AgLaCdF6 (P3)

This crystal was modelled from NaLaCdF6 (P3; itself a constructed crystal) by replacing Na by Ag.

How was it computed?
The geometry is from PBEsol (VASP, 520 eV cutoff) under symmetry constraints. Single-point runs followed with the hybrid HSE06 (Quantum ESPRESSO). Values from the machine-learned potential PET-MAD-S 1.6 follow a separate relaxation.

Computing times, on virtual CPUs of a shared Intel Xeon server
Method | k-points | One run
PBEsol (VASP) | 5×5×7 | not given
r2SCAN (VASP) | 5×5×7 | not given
TM (VASP) | 5×5×7 | not given
r2SCANh (VASP) | 3×3×4 | not given
HSE06 (Quantum ESPRESSO) | 3×3×4 | 14 min on 16 CPUs
HSE06+BSE (VASP) | 4×4×5 | not given
PET-MAD-S 1.6 | n/a | under 1 s on 1 CPU
One run is the wall time to compute the 9-atom cell from scratch, at fixed geometry with those k-points, plus any analysis of its bands, orbitals and charges, which differs between methods. The time of a method with +BSE in its name includes its semilocal bands and screening, but not the run whose gap it borrows.

What does the calculation predict?
Band gap (eV): PBEsol gives 2.14, HSE06 gives 4.18
Formation energy (eV/atom): PBEsol gives −2.755, PET-MAD-S 1.6 gives −3.079
Volume per atom (Å³): PBEsol gives 13.45, PET-MAD-S 1.6 gives 13.44
Bulk modulus (GPa): PBEsol gives 84, PET-MAD-S 1.6 gives 80
Harmonic-mean electron mass (m_e): PBEsol gives 0.483
Long-wavelength refractive index: PBEsol gives 1.77

In PBEsol the gap is indirect; the valence edge is mainly Ag d and F p.

What is known of its stability?
At 0 K, PBEsol finds a vibration that is very soft or unstable, though local-orbital PBEsol in the program SIESTA finds no imaginary vibration at the zone centre. TM in the program VASP relaxes the crystal into a higher symmetry, or very nearly so.

Where are the atoms?
The crystal is trigonal (P3). Its primitive cell in fractional coordinates:
a, b, c = 6.173, 6.173, 3.668 Å; α, β, γ = 90°, 90°, 120°
F 0.0824 0.3935 0.7764
F 0.6065 0.6889 0.7764
F 0.3111 0.9176 0.7764
F 0.4048 0.3162 0.272
F 0.6838 0.0886 0.272
F 0.9114 0.5952 0.272
Ag 0 0 0.1171
Cd 0.6667 0.3333 0.7701
La 0.3333 0.6667 0.2794

Ag has 6 F at 2.35 to 2.55 Å.